Relaxed crystal structures

ZrTi4N5 (C2/m), relaxed in r2SCAN:
{"group": "C2/m", "cell": {"a": 10.119, "b": 3.046, "c": 7.48, "beta": 119.41}, "sites": [["Zr", "2a", 0, 0, 0], ["Ti", "4i", 0.3981, 0, 0.5922], ["Ti", "4i", 0.8061, 0, 0.2094], ["N", "4i", 0.2036, 0, 0.308], ["N", "4i", 0.6057, 0, 0.8943], ["N", "2c", 0, 0, 0.5]]}

MgZrN2 (P4/mmm), relaxed in r2SCAN:
{"group": "P4/mmm", "cell": {"a": 3.208, "c": 4.392}, "sites": [["Zr", "1a", 0, 0, 0], ["Mg", "1d", 0.5, 0.5, 0.5], ["N", "1c", 0.5, 0.5, 0], ["N", "1b", 0, 0, 0.5]]}
